Relaxed surfaces of MgTe5Mn4 (I4/mmm)

Miller indices refer to the conventional cell with roughly a = 4.2 Å, c = 31.4 Å. A slab's termination, or an adsorbate's site, needn't be the most stable one. Unless it was free, the lattice is the bulk crystal's, which may come from another functional.

A (001) slab (1 Mg, 4 Mn and 5 Te atoms), relaxed in r2SCAN+rVV10:
10
Lattice="4.2227 0 0 0 4.2227 0 0 0 27.2717" pbc="T T F"
Te 0 0 7.147
Mn 2.111 0 8.834
Mn 0 2.111 8.834
Te 2.111 2.111 10.512
Te 0 0 13.636
Mg 2.111 2.111 13.636
Te 2.111 2.111 16.759
Mn 2.111 0 18.437
Mn 0 2.111 18.437
Te 0 0 20.125
